Relaxed crystal structures

Sr2GaGeP (Cmc21), relaxed in r2SCAN+rVV10:
{"group": "Cmc2_1", "cell": {"a": 4.185, "b": 18.367, "c": 7.046}, "sites": [["Sr", "4a", 0, 0.3014, 0.5], ["Sr", "4a", 0, 0.4819, 0.2478], ["Ga", "4a", 0, 0.1261, 0.344], ["Ge", "4a", 0, 0.3353, 0.9993], ["P", "4a", 0, 0.0745, 0.0376]]}

CdGa4P4S (R3m), relaxed in r2SCAN+rVV10:
{"group": "R3m", "cell": {"a": 3.872, "c": 48.317}, "sites": [["Cd", "3a", 0, 0, 0], ["Ga", "3a", 0, 0, 0.1969], ["Ga", "3a", 0, 0, 0.4007], ["Ga", "3a", 0, 0, 0.5947], ["Ga", "3a", 0, 0, 0.7988], ["P", "3a", 0, 0, 0.0515], ["P", "3a", 0, 0, 0.2459], ["P", "3a", 0, 0, 0.4497], ["P", "3a", 0, 0, 0.8477], ["S", "3a", 0, 0, 0.6421]]}
